Relaxed surfaces of CuLaNb2O7 (P4/mmm)

Miller indices refer to the conventional cell with roughly a = 3.9 Å, c = 11.7 Å. A slab's termination, or an adsorbate's site, needn't be the most stable one. Unless it was free, the lattice is the bulk crystal's, which may come from another functional.

A (100) slab (3 Cu, 3 La, 6 Nb and 21 O atoms), relaxed in r2SCAN with the first 11 atoms held:
33
Lattice="3.8963 0 0 0 11.599 0 0 0 25.3806" pbc="T T F"
O 0 0 11.716
O 1.948 1.822 11.716
Nb 0 2.241 11.716
O 0 4.027 11.716
Cu 0 5.799 11.716
O 0 7.572 11.716
Nb 0 9.358 11.716
O 1.948 9.777 11.716
La 1.948 0 13.664
O 0 1.822 13.664
O 0 9.777 13.664
O 1.948 1.88 7.528
O 1.948 9.719 7.528
O 0 3.973 7.591
Cu 0 5.799 7.589
O 0 7.626 7.591
Nb 0 2.174 7.836
Nb 0 9.425 7.836
O 0 0 8.034
La 1.948 0 9.738
O 0 1.979 9.683
O 0 9.62 9.683
O 0 0 15.448
O 1.948 1.796 15.578
O 1.948 9.803 15.578
Nb 0 2.224 15.743
Cu 0 5.799 15.745
Nb 0 9.375 15.743
O 0 4.021 15.784
O 0 7.578 15.784
La 1.948 0 17.32
O 0 1.573 17.53
O 0 10.026 17.53

A (100) slab (6 Cu, 6 La, 12 Nb and 42 O atoms), relaxed in r2SCAN with the first 28 atoms held:
66
Lattice="3.8963 0 0 0 23.198 0 0 0 27.3288" pbc="T T F"
La 1.948 0 11.716
O 0 1.822 11.716
O 0 9.777 11.716
La 1.948 11.599 11.716
O 0 13.421 11.716
O 0 21.376 11.716
O 0 0 13.664
O 1.948 1.822 13.664
Nb 0 2.241 13.664
O 0 4.027 13.664
Cu 0 5.799 13.664
O 0 7.572 13.664
Nb 0 9.358 13.664
O 1.948 9.777 13.664
O 0 11.599 13.664
O 1.948 13.421 13.664
Nb 0 13.84 13.664
O 0 15.626 13.664
Cu 0 17.398 13.664
O 0 19.171 13.664
Nb 0 20.957 13.664
O 1.948 21.376 13.664
La 1.948 0 15.613
O 0 1.822 15.613
O 0 9.777 15.613
La 1.948 11.599 15.613
O 0 13.421 15.613
O 0 21.376 15.613
O 0 9.989 7.888
O 0 13.209 7.888
La 1.948 11.599 8.121
O 1.948 1.859 9.564
Cu 0 5.715 9.644
O 0 7.512 9.61
O 0 15.686 9.61
Cu 0 17.483 9.644
O 1.948 21.339 9.564
O 0 3.915 9.664
Nb 0 9.324 9.665
Nb 0 13.874 9.665
O 0 19.283 9.664
Nb 0 2.12 9.844
O 1.948 9.762 9.82
O 1.948 13.436 9.82
Nb 0 21.078 9.844
O 0 0 9.903
O 0 11.599 9.92
O 0 0 17.409
O 0 11.599 17.426
O 1.948 1.837 17.509
Nb 0 9.479 17.485
Nb 0 13.719 17.485
O 1.948 21.361 17.509
Nb 0 2.275 17.664
O 0 4.087 17.718
Cu 0 5.884 17.685
O 0 7.684 17.665
O 0 15.514 17.665
Cu 0 17.314 17.685
O 0 19.111 17.718
Nb 0 20.923 17.664
O 1.948 9.74 17.765
O 1.948 13.458 17.765
La 1.948 0 19.207
O 0 1.61 19.441
O 0 21.588 19.441

A (101) slab (3 Cu, 3 La, 6 Nb and 21 O atoms), relaxed in r2SCAN with the first 13 atoms held:
33
Lattice="3.8963 0 0 0 12.2359 0 0 0 26.7362" pbc="T T F"
O 0 1.336 11.529
O 0 7.407 11.513
Cu 0 3.016 12.094
La 1.948 9.134 12.094
O 0 4.696 12.658
O 0 10.861 12.674
Nb 0 6.389 13.227
O 1.948 6.787 13.36
O 0 8.514 13.94
O 1.948 10.241 14.521
Nb 0 10.638 14.654
O 0 0.096 15.223
O 0 6.166 15.207
O 0 8.861 7.886
La 1.948 10.345 8.627
O 0 11.863 8.976
O 0 5.933 9.083
Nb 0 7.729 9.398
O 1.948 8.079 9.676
O 0 9.693 10.389
Cu 0 5.047 10.697
O 1.948 11.446 10.852
Nb 0 11.882 10.897
La 1.948 7.977 15.6
Cu 0 1.72 16.055
O 0 9.416 16.372
O 1.948 5.428 16.7
O 0 3.326 16.915
Nb 0 5.137 16.907
O 1.948 8.432 17.936
O 0 6.447 18.327
Nb 0 8.414 18.391
O 0 9.093 19.941

A (201) slab (6 Cu, 6 La, 12 Nb and 42 O atoms), relaxed in r2SCAN with the first 24 atoms held:
66
Lattice="3.8963 0 0 0 23.5229 0 0 0 26.8738" pbc="T T F"
O 0 3.326 11.369
Cu 0 5.074 11.662
O 0 6.822 11.956
Nb 0 8.583 12.252
O 1.948 8.997 12.321
O 0 20.758 12.321
O 0 10.793 12.623
La 1.948 22.555 12.623
O 0 0.829 12.925
O 1.948 12.59 12.925
Nb 0 13.004 12.994
O 0 14.765 13.29
Cu 0 16.513 13.584
O 0 18.261 13.877
O 0 8.674 14.242
Nb 0 20.022 14.173
O 1.948 20.435 14.242
La 1.948 10.471 14.544
O 0 22.232 14.544
O 1.948 0.506 14.846
O 0 12.268 14.846
Nb 0 0.919 14.915
O 0 2.681 15.211
Cu 0 4.429 15.505
O 1.948 9.678 7.991
O 0 7.647 8.42
Nb 0 9.459 8.394
O 0 21.608 8.591
O 1.948 13.311 8.822
O 0 11.415 8.95
La 1.948 23.132 9.049
O 0 1.237 9.113
Nb 0 13.571 9.155
O 0 15.361 9.23
Cu 0 17.124 9.561
O 0 18.884 9.873
Cu 0 6.682 9.954
Nb 0 20.657 10.251
O 0 9.387 10.351
O 1.948 21.064 10.439
La 1.948 11.155 10.75
O 0 22.853 10.856
O 1.948 1.122 11.033
Nb 0 1.537 10.995
O 0 13.042 10.954
O 0 6.169 15.933
O 1.948 8.401 16.134
O 0 20.179 16.16
La 1.948 21.944 16.243
Nb 0 7.944 16.262
O 0 10.188 16.301
O 1.948 12.009 16.711
O 0 0.018 16.803
Nb 0 12.436 16.955
O 0 14.191 17.359
O 1.948 19.668 17.743
Cu 0 15.936 17.878
Nb 0 19.434 18.015
O 0 8.303 18.11
La 1.948 9.942 18.131
O 0 17.667 18.425
O 1.948 22.795 18.483
O 0 11.459 18.58
Nb 0 22.902 18.902
O 0 20.938 19.202
O 0 0.367 20.281

A (110) slab (4 Cu, 4 La, 8 Nb and 28 O atoms), relaxed in r2SCAN with the first 18 atoms held:
44
Lattice="5.5101 0 0 0 11.599 0 0 0 26.6603" pbc="T T F"
O 0 0 11.953
La 2.755 0 11.953
Nb 0 2.241 11.953
O 0 4.027 11.953
Cu 0 5.799 11.953
O 0 7.572 11.953
Nb 0 9.358 11.953
O 1.378 1.822 13.33
O 4.133 1.822 13.33
O 1.378 9.777 13.33
O 4.133 9.777 13.33
La 0 0 14.708
O 2.755 0 14.708
Nb 2.755 2.241 14.708
O 2.755 4.027 14.708
Cu 2.755 5.799 14.708
O 2.755 7.572 14.708
Nb 2.755 9.358 14.708
O 1.4 9.433 8.047
O 4.11 9.433 8.047
O 2.755 0.703 8.298
O 2.755 3.738 8.289
La 0 10.914 8.847
Cu 2.755 5.425 8.879
Nb 2.755 8.91 9.178
Nb 2.755 2.209 9.264
O 2.755 7.119 9.42
O 1.356 1.859 10.503
O 4.155 1.859 10.503
O 1.434 9.829 10.611
O 4.076 9.829 10.611
O 1.321 1.77 16.049
O 4.189 1.77 16.049
O 1.4 9.74 16.158
O 4.111 9.74 16.158
O 0 4.48 17.24
Nb 0 9.39 17.396
Nb 0 2.689 17.482
La 2.755 0.685 17.813
Cu 0 6.174 17.781
O 0 7.861 18.372
O 0 10.896 18.363
O 1.355 2.166 18.614
O 4.155 2.166 18.614
